Relaxed point defects in CdGaSbTe (I212121)

Each is one defect in a periodic cell, named by the atoms that it adds and removes. Nearby atoms may have rearranged, and its site needn't be the most stable one. Unless it was free, the lattice is the bulk crystal's, which may come from another functional.

One Te vacancy (Cd12Ga12Sb12Te11, charge +2), relaxed in r2SCAN:
47
Lattice="-3.2102 -9.6822 -6.1842 3.2102 -9.6822 6.1842 -12.8407 0 0" pbc="T T T"
Ga -12.823 -11.295 -4.581
Cd -9.545 -8.093 -4.603
Ga -6.469 -11.353 -4.522
Cd -3.467 -8.368 -4.345
Sb -11.33 -12.894 -3.109
Sb -4.919 -12.894 -3.087
Sb -14.263 -9.681 -3.106
Sb -7.905 -9.712 -3.077
Sb -11.28 -6.529 -3.083
Sb -4.938 -6.411 -3.114
Ga -13.219 -14.249 -1.982
Ga -6.412 -8.064 -1.681
Ga -6.383 -14.506 -1.645
Cd -9.679 -11.24 -1.588
Cd -3.218 -11.242 -1.626
Ga -12.871 -8.021 -1.627
Cd -3.184 -4.873 -1.608
Cd -9.6 -4.829 -1.617
Te -4.812 -15.927 -0.006
Te -1.618 -13.051 0.016
Te -8.008 -13.049 -0.025
Te -4.813 -9.455 -0.005
Te -11.233 -9.427 -0.004
Te -8.013 -6.639 -0.025
Te -1.617 -6.635 0.013
Te -4.813 -3.099 -0.005
Te -11.233 -3.034 -0.007
Te -7.937 -0.243 0.008
Te -1.689 -0.242 -0.019
Ga -3.244 -14.507 1.637
Cd -6.407 -11.244 1.617
Cd 0.051 -11.241 1.579
Ga -9.596 -8.022 1.622
Cd -6.446 -4.873 1.593
Cd -0.027 -4.826 1.602
Ga -3.217 -8.061 1.671
Ga -9.248 -14.247 1.972
Sb -11.138 -12.894 3.1
Sb -4.705 -12.894 3.08
Sb -8.201 -9.682 3.099
Sb -1.723 -9.709 3.067
Sb -11.189 -6.527 3.07
Sb -4.69 -6.407 3.103
Cd -6.157 -8.365 4.334
Ga -3.155 -11.352 4.513
Ga -9.646 -11.294 4.57
Cd -0.079 -8.092 4.591

One Te vacancy (Cd12Ga12Sb12Te11, charge -2), loosely relaxed in r2SCAN:
47
Lattice="-3.2102 -9.6822 -6.1842 3.2102 -9.6822 6.1842 -12.8407 0 0" pbc="T T T"
Ga -6.45 -11.271 -4.548
Cd -3.379 -8.221 -4.545
Ga -12.815 -11.401 -4.43
Cd -9.674 -7.945 -4.412
Sb -4.922 -6.368 -3.165
Sb -11.488 -6.288 -3.161
Sb -4.913 -12.865 -3.119
Sb -14.275 -9.619 -3.139
Sb -7.907 -9.638 -3.081
Sb -11.454 -13.032 -2.851
Cd -9.589 -11.35 -1.656
Ga -12.755 -8.007 -1.673
Ga -6.401 -8.003 -1.679
Cd -3.114 -4.772 -1.713
Ga -6.407 -14.409 -1.594
Cd -3.179 -11.233 -1.644
Cd -9.649 -4.864 -1.646
Ga -12.438 -14.966 -1.006
Te -1.612 -13.084 -0.067
Te -1.666 -0.228 -0.107
Te -4.813 -15.905 -0.005
Te -11.235 -9.496 -0.004
Te -4.809 -9.419 -0.008
Te -8.01 -6.619 0.005
Te -1.616 -6.62 -0.011
Te -4.812 -3.066 -0.003
Te -11.233 -3.016 -0.005
Te -8.015 -13.085 0.053
Te -7.963 -0.227 0.094
Ga -10.026 -14.965 1.002
Ga -3.219 -14.404 1.586
Cd -0.04 -11.356 1.647
Cd -6.442 -11.23 1.619
Cd 0.026 -4.862 1.637
Ga -9.715 -8.007 1.665
Ga -3.226 -8.005 1.673
Cd -6.513 -4.769 1.71
Sb -11.017 -13.033 2.848
Sb -4.716 -12.863 3.108
Sb -8.194 -9.625 3.122
Sb -1.721 -9.643 3.074
Sb -4.707 -6.371 3.156
Sb -10.976 -6.286 3.155
Ga -9.653 -11.402 4.421
Cd 0.045 -7.944 4.395
Ga -3.177 -11.276 4.542
Cd -6.246 -8.233 4.52

One Te vacancy (Cd12Ga12Sb12Te11, charge -1, atomic moments summing to 0.6 μB), relaxed in r2SCAN:
47
Lattice="-3.2102 -9.6822 -6.1842 3.2102 -9.6822 6.1842 -12.8407 0 0" pbc="T T T"
Ga -12.826 -11.39 -4.474
Ga -6.452 -11.29 -4.539
Cd -9.689 -7.953 -4.459
Cd -3.413 -8.315 -4.434
Sb -11.578 -6.304 -3.282
Sb -4.936 -12.89 -3.095
Sb -14.271 -9.671 -3.096
Sb -7.902 -9.619 -3.107
Sb -4.904 -6.386 -3.131
Sb -11.364 -12.955 -2.937
Ga -12.778 -7.996 -1.688
Ga -6.402 -8.011 -1.67
Cd -9.714 -4.865 -1.75
Cd -3.119 -4.804 -1.652
Ga -6.437 -14.446 -1.602
Cd -9.573 -11.277 -1.645
Cd -3.179 -11.292 -1.622
Ga -12.303 -14.761 -1.09
Te -1.662 -0.244 -0.085
Te -4.813 -15.91 -0.005
Te -8.079 -13.112 0.023
Te -1.549 -13.11 -0.033
Te -11.23 -9.446 -0.008
Te -4.813 -9.444 -0.006
Te -8.06 -6.608 -0.038
Te -1.569 -6.611 0.03
Te -11.235 -3.056 -0.005
Te -4.812 -3.066 -0.005
Te -7.964 -0.244 0.076
Ga -10.166 -14.759 1.087
Ga -3.191 -14.443 1.594
Cd -6.446 -11.294 1.606
Cd -0.051 -11.271 1.623
Cd -6.506 -4.803 1.641
Ga -9.689 -7.996 1.682
Ga -3.226 -8.015 1.665
Cd 0.083 -4.866 1.737
Sb -11.108 -12.951 2.927
Sb -4.692 -12.889 3.088
Sb -8.196 -9.676 3.084
Sb -1.721 -9.619 3.099
Sb -4.723 -6.387 3.122
Sb -10.889 -6.301 3.271
Cd -6.214 -8.319 4.421
Cd 0.064 -7.95 4.448
Ga -9.642 -11.391 4.465
Ga -3.173 -11.288 4.531

One Sb vacancy (Cd12Ga12Sb11Te12, charge +3), relaxed in r2SCAN:
47
Lattice="-3.2102 -9.6822 -6.1842 3.2102 -9.6822 6.1842 -12.8407 0 0" pbc="T T T"
Cd -3.619 -7.743 -4.936
Cd -9.54 -8.144 -4.62
Ga -6.434 -11.291 -4.528
Sb -11.36 -6.505 -3.271
Sb -4.95 -12.961 -3.172
Sb -7.871 -9.68 -3.078
Sb -11.34 -12.895 -2.981
Sb -4.947 -6.39 -2.992
Ga -12.895 -14.558 -1.685
Ga -6.417 -14.534 -1.657
Cd -9.614 -4.937 -1.718
Cd -9.577 -11.231 -1.592
Ga -6.443 -8.047 -1.638
Cd -3.202 -4.739 -1.61
Ga -12.495 -7.597 -1.264
Cd -3.612 -11.62 -1.226
Te -11.281 -3.113 -0.098
Te -11.222 -15.944 -0.035
Te -4.811 -15.924 0.01
Te -8.037 -13.108 -0.028
Te -1.563 -13.095 0.026
Te -11.206 -9.455 0.046
Te -4.802 -9.424 0.019
Te -8.022 -6.608 0.013
Te -1.676 -6.606 0.018
Te -4.837 -3.017 0.019
Te -1.575 -0.255 -0.013
Te -8.025 -0.205 -0.042
Ga -9.299 -2.09 1.233
Ga -9.674 -14.472 1.63
Cd -6.424 -11.315 1.564
Cd -0.009 -11.264 1.634
Cd 0.04 -4.887 1.638
Cd -6.413 -4.823 1.635
Ga -3.218 -14.514 1.684
Ga -3.202 -8.087 1.742
Ga -9.569 -8.033 1.691
Sb -8.085 -9.679 3.048
Sb -11.12 -12.875 3.077
Sb -4.724 -12.906 3.066
Sb -1.702 -9.691 3.125
Sb -11.14 -6.511 3.111
Sb -4.702 -6.445 3.107
Ga -9.596 -11.252 4.434
Ga -3.198 -11.334 4.488
Cd -6.417 -8.075 4.529
Cd -0.022 -8.086 4.623

One Sb vacancy (Cd12Ga12Sb11Te12, charge -3), relaxed in r2SCAN:
47
Lattice="-3.2102 -9.6822 -6.1842 3.2102 -9.6822 6.1842 -12.8407 0 0" pbc="T T T"
Cd -9.635 -8.018 -4.555
Ga -6.38 -11.307 -4.543
Ga -13.18 -10.55 -4.271
Cd -2.999 -8.738 -4.171
Sb -4.791 -6.563 -3.216
Sb -11.569 -12.724 -3.142
Sb -7.891 -9.681 -3.096
Sb -4.777 -12.759 -3.019
Sb -11.591 -6.728 -3.032
Cd -3.004 -10.588 -2.022
Ga -13.261 -8.879 -1.919
Ga -6.34 -14.419 -1.656
Ga -6.401 -8.005 -1.679
Cd -9.85 -4.972 -1.662
Ga -12.803 -14.492 -1.628
Cd -9.66 -11.345 -1.646
Cd -3.167 -4.936 -1.598
Te -1.663 -12.958 -0.142
Te -7.907 -0.162 -0.056
Te -1.6 -0.216 -0.059
Te -4.763 -15.92 -0.014
Te -8.023 -13.111 0.024
Te -11.142 -9.479 0.009
Te -4.842 -9.425 0.041
Te -1.56 -6.707 0.001
Te -8.029 -6.602 0.002
Te -11.187 -2.967 0.033
Te -4.797 -3.05 -0.019
Te -11.33 -16.06 0.113
Cd 0.081 -11.313 1.531
Ga -3.096 -14.5 1.614
Cd 0.003 -4.808 1.584
Ga -9.623 -14.651 1.662
Cd -6.373 -11.334 1.678
Ga -9.581 -8.111 1.681
Ga -3.228 -7.948 1.66
Cd -6.537 -4.69 1.692
Sb -1.725 -9.701 2.985
Sb -11.108 -12.966 3.066
Sb -4.706 -13.037 3.136
Sb -11.08 -6.442 3.081
Sb -4.717 -6.322 3.118
Sb -8.077 -9.685 3.156
Ga -9.594 -11.381 4.522
Ga -3.204 -11.292 4.477
Cd 0.006 -8.096 4.487
Cd -6.359 -8.008 4.633

One Sb vacancy (Cd12Ga12Sb11Te12, charge +1), relaxed in r2SCAN:
47
Lattice="-3.2102 -9.6822 -6.1842 3.2102 -9.6822 6.1842 -12.8407 0 0" pbc="T T T"
Te -11.194 -9.768 -6.065
Cd -9.537 -7.919 -4.557
Ga -6.452 -11.273 -4.535
Ga -12.751 -10.784 -4.037
Sb -4.944 -13.033 -3.287
Sb -11.381 -12.86 -3.075
Sb -7.961 -9.708 -3.089
Sb -11.369 -6.466 -3.049
Sb -4.965 -6.386 -3.001
Ga -12.764 -8.547 -2.121
Ga -6.411 -14.562 -1.695
Ga -12.877 -14.51 -1.697
Ga -6.468 -8.099 -1.686
Cd -3.084 -4.901 -1.553
Cd -9.587 -11.386 -1.541
Cd -9.732 -4.777 -1.457
Cd -3.583 -11.657 -1.36
Te -1.501 -6.904 -0.218
Te -11.192 -15.957 -0.067
Te -4.732 -15.885 -0.025
Te -7.966 -13.162 0.01
Te -1.551 -13.045 0.044
Te -11.208 -9.542 -0.047
Te -4.797 -9.482 -0.044
Te -8.016 -6.638 0.002
Te -4.801 -3.031 -0.027
Te -1.603 -0.225 -0.037
Te -11.14 -2.789 0.225
Cd -0.394 -17.414 1.239
Cd 0.069 -4.921 1.383
Cd -6.43 -11.28 1.612
Ga -9.627 -8.07 1.632
Ga -3.136 -8.038 1.573
Cd -6.424 -4.786 1.601
Ga -9.631 -14.546 1.668
Ga -3.23 -14.448 1.712
Cd 0.072 -11.233 1.695
Sb -11.146 -6.466 3.049
Sb -4.69 -6.462 3.021
Sb -11.08 -12.917 3.128
Sb -8.15 -9.684 3.081
Sb -1.773 -9.69 3.099
Sb -4.782 -12.896 3.159
Cd -6.333 -8.141 4.514
Cd -0.019 -8.087 4.524
Ga -9.523 -11.351 4.571
Ga -3.261 -11.287 4.568

One Sb vacancy (Cd12Ga12Sb11Te12, charge -1), relaxed in r2SCAN:
47
Lattice="-3.2102 -9.6822 -6.1842 3.2102 -9.6822 6.1842 -12.8407 0 0" pbc="T T T"
Ga -6.392 -11.242 -4.565
Ga -13.361 -10.781 -4.644
Cd -9.69 -8.036 -4.529
Cd -2.51 -8.717 -4.375
Sb -11.65 -12.587 -3.208
Sb -4.623 -6.723 -3.208
Sb -4.836 -12.842 -3.135
Sb -7.917 -9.686 -3.085
Sb -11.611 -6.69 -3.029
Ga -13.436 -8.548 -1.778
Ga -12.81 -14.442 -1.722
Ga -6.35 -8.06 -1.714
Cd -9.727 -5.058 -1.733
Ga -6.363 -14.429 -1.614
Cd -9.724 -11.299 -1.633
Cd -3.184 -4.898 -1.63
Cd -3.279 -11.259 -1.456
Te -11.208 -3.053 -0.121
Te -8.038 -0.145 -0.052
Te -11.283 -15.947 0.046
Te -4.793 -15.934 0.018
Te -8.025 -13.055 0.012
Te -1.56 -13.037 0
Te -11.232 -9.419 -0.045
Te -7.95 -6.615 -0.009
Te -4.788 -3.015 -0.031
Te -1.499 -0.169 0.031
Te -4.793 -9.423 0.074
Te -1.605 -6.597 0.066
Cd 0.086 -11.19 1.607
Ga -9.576 -8.105 1.622
Cd 0.095 -4.825 1.573
Ga -3.023 -14.659 1.67
Ga -9.598 -14.582 1.658
Cd -6.358 -11.364 1.711
Ga -3.219 -7.899 1.722
Cd -6.577 -4.594 1.651
Sb -11.129 -12.925 3.049
Sb -4.629 -13.085 3.117
Sb -8.09 -9.672 3.129
Sb -1.754 -9.648 3.08
Sb -11.064 -6.467 3.082
Sb -4.756 -6.248 3.1
Ga -9.643 -11.335 4.488
Ga -3.232 -11.31 4.51
Cd 0.034 -8.078 4.563
Cd -6.391 -7.955 4.575

One Sb vacancy (Cd12Ga12Sb11Te12, charge -2, atomic moments summing to 0.6 μB), relaxed in r2SCAN:
47
Lattice="-3.2102 -9.6822 -6.1842 3.2102 -9.6822 6.1842 -12.8407 0 0" pbc="T T T"
Ga -6.361 -11.299 -4.535
Ga -13.339 -10.709 -4.525
Cd -9.67 -8.08 -4.545
Cd -2.821 -8.722 -4.295
Sb -11.634 -12.658 -3.176
Sb -4.724 -6.638 -3.204
Sb -7.892 -9.697 -3.083
Sb -4.718 -12.674 -2.977
Sb -11.634 -6.766 -3.043
Cd -2.817 -10.561 -1.935
Ga -12.831 -14.467 -1.665
Cd -9.69 -11.343 -1.652
Ga -13.348 -8.663 -1.675
Ga -6.371 -8.046 -1.672
Cd -9.801 -5.067 -1.714
Ga -6.301 -14.382 -1.627
Cd -3.176 -4.924 -1.602
Te -1.664 -12.979 -0.127
Te -11.212 -3.044 -0.074
Te -7.981 -0.176 -0.066
Te -4.786 -15.946 0.014
Te -8.038 -13.109 0.034
Te -11.18 -9.489 0.015
Te -4.786 -9.451 0.03
Te -7.995 -6.616 0.004
Te -4.789 -3.05 -0.009
Te -1.565 -0.214 -0.039
Te -11.329 -16.036 0.07
Te -1.583 -6.639 0.081
Ga -3.059 -14.571 1.621
Cd 0.031 -11.309 1.557
Cd 0.029 -4.756 1.648
Ga -9.651 -14.651 1.66
Cd -6.359 -11.359 1.68
Ga -9.582 -8.106 1.666
Ga -3.261 -7.943 1.696
Cd -6.568 -4.641 1.685
Sb -1.755 -9.691 3.026
Sb -4.679 -13.082 3.122
Sb -11.13 -12.957 3.055
Sb -8.064 -9.676 3.134
Sb -11.088 -6.455 3.082
Sb -4.71 -6.248 3.118
Ga -9.612 -11.362 4.482
Ga -3.217 -11.33 4.496
Cd 0.004 -8.096 4.516
Cd -6.348 -7.971 4.591

One Sb vacancy (Cd12Ga12Sb11Te12, charge -4, atomic moments summing to 0.5 μB), loosely relaxed in r2SCAN:
47
Lattice="-3.2102 -9.6822 -6.1842 3.2102 -9.6822 6.1842 -12.8407 0 0" pbc="T T T"
Cd -9.658 -8.009 -4.566
Ga -6.379 -11.308 -4.536
Ga -13.345 -10.629 -4.127
Cd -2.835 -8.657 -4.136
Sb -11.551 -12.753 -3.177
Sb -4.805 -6.592 -3.212
Sb -7.901 -9.675 -3.104
Sb -4.809 -12.77 -2.994
Sb -11.551 -6.654 -3.027
Cd -2.841 -10.717 -2.061
Ga -13.4 -8.788 -2.102
Ga -6.371 -14.449 -1.673
Cd -9.703 -11.315 -1.666
Ga -6.391 -8.033 -1.664
Cd -9.797 -4.923 -1.678
Ga -12.746 -14.501 -1.63
Cd -3.186 -4.946 -1.615
Te -1.641 -13.027 -0.106
Te -11.219 -9.439 -0.056
Te -4.767 -15.916 -0.016
Te -8.021 -13.062 -0.002
Te -4.793 -9.461 0.002
Te -1.575 -6.676 0.013
Te -8.027 -6.628 0.002
Te -11.213 -2.988 0.036
Te -4.793 -3.038 -0.023
Te -7.953 -0.203 0.007
Te -1.567 -0.197 -0.011
Te -11.286 -16.018 0.106
Cd 0.072 -11.298 1.509
Ga -3.096 -14.516 1.649
Ga -9.626 -8.142 1.649
Ga -3.228 -7.962 1.65
Cd -0.016 -4.808 1.617
Ga -9.579 -14.594 1.657
Cd -6.36 -11.302 1.662
Cd -6.515 -4.723 1.697
Sb -1.705 -9.681 2.996
Sb -11.127 -12.954 3.056
Sb -4.681 -12.984 3.138
Sb -8.108 -9.699 3.148
Sb -11.06 -6.438 3.087
Sb -4.741 -6.386 3.129
Ga -9.619 -11.388 4.536
Ga -3.202 -11.24 4.507
Cd 0.038 -8.092 4.508
Cd -6.379 -8.068 4.663

One Cd vacancy (Cd11Ga12Sb12Te12, charge -2), relaxed in r2SCAN:
47
Lattice="-3.2102 -9.6822 -6.1842 3.2102 -9.6822 6.1842 -12.8407 0 0" pbc="T T T"
Te -4.709 -9.834 -6.058
Ga -6.396 -11.295 -4.597
Cd -9.618 -8.068 -4.547
Ga -12.943 -11.225 -4.434
Sb -14.516 -9.426 -3.357
Sb -4.759 -6.716 -3.38
Sb -11.387 -12.893 -3.097
Sb -4.932 -12.897 -3.09
Sb -7.883 -9.701 -3.093
Sb -11.371 -6.456 -3.085
Cd -3.112 -11.196 -1.763
Cd -3.304 -4.974 -1.768
Ga -6.404 -14.526 -1.653
Ga -12.916 -8.132 -1.726
Ga -6.355 -7.999 -1.74
Ga -12.776 -14.542 -1.591
Cd -9.64 -11.291 -1.635
Cd -9.643 -4.845 -1.617
Te -4.79 -15.931 0.009
Te -8.012 -13.086 0
Te -1.626 -13.067 -0.041
Te -11.254 -9.479 -0.006
Te -4.803 -9.481 -0.022
Te -8.013 -6.654 -0.009
Te -1.611 -6.641 -0.001
Te -4.804 -3.069 -0.048
Te -11.241 -3.034 0.009
Te -8.039 -0.194 0.02
Te -11.335 -15.982 0.13
Ga -9.648 -14.54 1.609
Cd -6.395 -11.281 1.634
Cd -0.003 -11.325 1.62
Cd 0.007 -4.856 1.645
Cd -6.428 -4.824 1.623
Ga -3.11 -14.574 1.73
Ga -9.632 -8.073 1.67
Ga -3.221 -8.061 1.656
Sb -11.126 -12.946 3.103
Sb -4.675 -12.935 3.091
Sb -8.157 -9.705 3.124
Sb -1.714 -9.676 3.106
Sb -11.104 -6.463 3.14
Sb -4.728 -6.463 3.126
Ga -3.225 -11.287 4.54
Ga -9.715 -11.29 4.577
Cd 0.07 -8.151 4.646
Cd -6.506 -8.02 4.652

One Ga vacancy (Cd12Ga11Sb12Te12, charge -3), loosely relaxed in r2SCAN:
47
Lattice="-3.2102 -9.6822 -6.1842 3.2102 -9.6822 6.1842 -12.8407 0 0" pbc="T T T"
Cd -9.609 -8.073 -4.667
Ga -12.817 -11.265 -4.53
Ga -6.41 -11.34 -4.526
Cd -3.203 -8.077 -4.524
Sb -11.317 -6.452 -3.156
Sb -11.36 -12.945 -3.109
Sb -4.924 -12.933 -3.07
Sb -7.931 -9.696 -3.135
Sb -4.955 -6.471 -3.061
Sb -14.315 -9.694 -3.039
Ga -6.567 -14.534 -1.718
Ga -12.891 -14.51 -1.643
Cd -9.67 -11.284 -1.629
Ga -6.393 -8.183 -1.63
Ga -12.854 -7.961 -1.648
Cd -9.606 -4.855 -1.635
Cd -3.324 -11.228 -1.547
Cd -3.13 -4.939 -1.547
Te -4.803 -15.914 -0.062
Te -11.237 -15.915 0.005
Te -1.61 -13.073 0.033
Te -8.032 -13.021 0.034
Te -11.253 -9.467 0.002
Te -8.005 -6.656 0.001
Te -1.603 -6.739 0.035
Te -4.805 -3.103 0.045
Te -11.231 -3.032 0.013
Te -8.026 -0.216 -0.048
Te -1.619 -0.181 -0.008
Te -4.784 -9.38 0.067
Cd -0.06 -4.908 1.549
Cd -6.329 -11.217 1.589
Ga -9.627 -8.063 1.65
Ga -9.631 -14.471 1.664
Ga -3.232 -14.543 1.654
Cd -0.099 -11.178 1.82
Cd -6.321 -4.991 1.834
Sb -2.012 -9.524 2.894
Sb -4.413 -6.643 2.927
Sb -11.149 -12.896 3.118
Sb -4.669 -12.896 3.118
Sb -8.115 -9.656 3.114
Sb -11.152 -6.479 3.106
Cd -0.119 -8.215 4.421
Ga -9.618 -11.286 4.531
Ga -3.035 -11.292 4.48
Cd -6.324 -7.921 4.457

One Ga vacancy (Cd12Ga11Sb12Te12, charge -2, atomic moments summing to 0.5 μB), relaxed in r2SCAN:
47
Lattice="-3.2102 -9.6822 -6.1842 3.2102 -9.6822 6.1842 -12.8407 0 0" pbc="T T T"
Cd -9.631 -8.038 -4.618
Ga -12.809 -11.329 -4.501
Ga -6.437 -11.336 -4.52
Cd -3.189 -8.112 -4.516
Sb -11.296 -13.002 -3.108
Sb -4.923 -12.937 -3.087
Sb -7.943 -9.684 -3.129
Sb -4.928 -6.484 -3.061
Sb -11.356 -6.41 -3.145
Sb -14.3 -9.723 -3.024
Ga -6.448 -14.59 -1.684
Ga -12.87 -7.952 -1.652
Ga -12.861 -14.529 -1.639
Cd -9.655 -11.294 -1.628
Ga -6.388 -8.183 -1.641
Cd -3.106 -4.933 -1.582
Cd -9.606 -4.839 -1.643
Cd -3.341 -11.222 -1.547
Te -11.231 -15.949 0.003
Te -4.764 -15.922 -0.001
Te -8.02 -13.082 -0.014
Te -1.598 -13.048 0.021
Te -11.251 -9.446 -0.011
Te -8.008 -6.666 -0.015
Te -1.616 -6.717 0.041
Te -4.797 -3.074 -0.009
Te -11.234 -3.032 -0.002
Te -8.041 -0.212 0.023
Te -1.63 -0.185 0.003
Te -4.793 -9.372 0.071
Cd -6.336 -11.248 1.534
Cd -0.046 -4.894 1.529
Ga -9.665 -14.45 1.637
Ga -3.175 -14.52 1.677
Cd -0.145 -11.089 1.724
Ga -9.62 -8.055 1.665
Cd -6.259 -5.023 1.689
Sb -2.071 -9.394 2.968
Sb -4.423 -6.73 3.033
Sb -4.668 -12.889 3.099
Sb -11.2 -12.835 3.078
Sb -8.123 -9.698 3.081
Sb -11.151 -6.463 3.104
Ga -9.641 -11.282 4.532
Ga -3.136 -11.233 4.502
Cd -0.088 -8.174 4.473
Cd -6.37 -8.04 4.519

One interstitial Te atom (Cd12Ga12Sb12Te13, charge -2), loosely relaxed in r2SCAN:
49
Lattice="-3.2102 -9.6822 -6.1842 3.2102 -9.6822 6.1842 -12.8407 0 0" pbc="T T T"
Te -11.035 -9.688 -6.131
Ga -6.058 -11.305 -4.691
Cd -3.274 -8.145 -4.717
Ga -12.627 -11.294 -4.609
Cd -9.492 -8.087 -4.337
Sb -14.391 -9.83 -3.215
Sb -7.725 -9.817 -3.116
Sb -4.899 -6.523 -3.101
Sb -11.219 -12.846 -3.036
Sb -11.396 -6.504 -3.013
Sb -5.397 -13.023 -2.65
Ga -12.775 -14.498 -1.734
Cd -3.266 -11.495 -1.707
Ga -12.911 -8.212 -1.721
Ga -6.331 -8.178 -1.661
Cd -9.455 -11.309 -1.556
Cd -9.411 -5.169 -1.568
Cd -3.329 -4.841 -1.574
Ga -6.63 -14.767 -1.289
Te -10.371 -2.795 -0.525
Te -1.567 -13.167 -0.087
Te -1.765 -6.795 -0.054
Te -11.243 -15.929 0.017
Te -4.847 -9.663 0.032
Te -11.218 -9.528 -0.041
Te -4.787 -2.977 0.044
Te -4.797 -16.023 0.124
Te -7.834 -6.794 0.071
Te -8.139 -13.162 0.233
Te -0.331 -2.432 0.698
Cd -0.077 -11.294 1.517
Ga -3.135 -14.526 1.647
Ga -3.343 -8.17 1.644
Ga -9.651 -8.086 1.658
Cd -6.337 -4.804 1.674
Ga -9.743 -14.514 1.831
Cd -6.466 -11.362 1.794
Cd -0.711 -5.012 1.881
Sb -11 -6.034 2.595
Sb -1.706 -9.62 3.04
Sb -4.607 -12.968 3.132
Sb 1.523 -12.879 3.118
Sb -8.3 -9.746 3.188
Sb -4.774 -6.559 3.166
Cd -0.109 -7.474 4.007
Ga -10.185 -10.977 4.548
Ga -3.156 -11.244 4.557
Cd -6.506 -8.168 4.613
Te 1.176 -9.153 5.829

One interstitial Te atom (Cd12Ga12Sb12Te13, charge -1, atomic moments summing to 0.6 μB), loosely relaxed in r2SCAN:
49
Lattice="-3.2102 -9.6822 -6.1842 3.2102 -9.6822 6.1842 -12.8407 0 0" pbc="T T T"
Ga -12.488 -11.198 -4.611
Cd -3.237 -8.13 -4.601
Ga -6.521 -11.225 -4.498
Cd -9.53 -7.85 -4.409
Sb -14.295 -9.803 -3.231
Sb -5.149 -12.972 -3.06
Sb -11.237 -12.885 -3.061
Sb -4.96 -6.531 -3.099
Sb -7.994 -9.668 -2.988
Sb -11.46 -6.413 -3.006
Cd -3.264 -11.369 -1.761
Ga -12.819 -14.478 -1.736
Ga -12.925 -8.153 -1.715
Ga -6.64 -14.508 -1.572
Ga -6.381 -8.162 -1.617
Cd -9.389 -5.201 -1.633
Cd -3.35 -4.848 -1.61
Cd -9.643 -11.29 -1.474
Te -9.988 -2.677 -0.652
Te -1.596 -13.097 -0.137
Te -1.814 -6.797 -0.089
Te -7.736 -19.264 0.03
Te -2.004 -19.257 -0.016
Te -11.29 -15.922 0.007
Te -4.878 -15.798 0.027
Te -4.861 -9.659 0.013
Te -11.285 -9.458 0.005
Te -4.861 -2.987 0.012
Te -7.916 -6.8 0.118
Te -8.141 -13.099 0.156
Te 0.23 -2.661 0.661
Cd -0.091 -11.281 1.486
Ga -3.104 -14.487 1.609
Ga -3.353 -8.153 1.648
Cd -6.381 -4.835 1.626
Ga -9.658 -8.147 1.735
Cd -0.331 -5.186 1.652
Ga -9.755 -14.484 1.753
Cd -6.469 -11.369 1.77
Sb -1.731 -9.654 3.015
Sb -11.119 -6.417 3.04
Sb -4.595 -12.956 3.102
Sb 1.495 -12.893 3.071
Sb -4.791 -6.534 3.125
Sb -8.292 -9.81 3.235
Ga -3.194 -11.217 4.522
Cd -0.222 -7.824 4.457
Ga -10.102 -11.194 4.612
Cd -6.516 -8.146 4.618

One interstitial Sb atom (Cd12Ga12Sb13Te12, charge +1), loosely relaxed in r2SCAN:
49
Lattice="-3.2102 -9.6822 -6.1842 3.2102 -9.6822 6.1842 -12.8407 0 0" pbc="T T T"
Cd -9.646 -8.26 -4.782
Ga -12.684 -11.423 -4.674
Ga -6.443 -11.303 -4.607
Cd -3.386 -8.076 -4.458
Sb -14.199 -9.7 -3.286
Sb -11.363 -6.548 -3.279
Sb -11.291 -12.992 -3.152
Sb -4.955 -12.947 -3.236
Sb -7.929 -9.704 -3.165
Sb -5.027 -6.345 -3.069
Cd -3.358 -11.167 -1.851
Cd -9.638 -4.861 -1.781
Ga -12.862 -14.522 -1.742
Ga -6.425 -14.511 -1.708
Cd -9.628 -11.328 -1.696
Ga -12.818 -8.088 -1.701
Ga -6.563 -7.978 -1.738
Cd -3.075 -4.821 -1.724
Te -1.777 -12.925 -0.24
Te -4.848 -9.396 -0.159
Te -7.966 -0.389 -0.227
Te -4.861 -15.961 -0.075
Te -11.245 -9.541 -0.083
Te -1.599 -6.693 -0.077
Te -8.152 -6.637 -0.055
Te -11.214 -3.076 -0.08
Te -4.725 -3.101 -0.095
Te -7.986 -13.056 -0.047
Te -1.617 -0.124 -0.004
Cd -9.96 -17.585 0.698
Te -11.912 -15.206 0.657
Cd -6.432 -4.859 1.427
Ga -3.206 -14.472 1.474
Cd -0.023 -11.392 1.473
Cd -6.275 -11.23 1.528
Cd 0.02 -4.885 1.526
Ga -3.186 -8.185 1.583
Ga -9.707 -8.106 1.607
Ga -9.571 -14.343 1.696
Sb -4.648 -6.43 2.917
Sb -4.679 -12.941 2.985
Sb -1.675 -9.77 3.006
Sb -8.048 -9.61 3.014
Sb -11.012 -12.709 3.129
Sb -11.154 -6.487 3.065
Sb -7.088 -7.18 4.193
Ga -3.09 -11.444 4.425
Cd -0.064 -8.08 4.505
Ga -9.534 -11.138 4.6
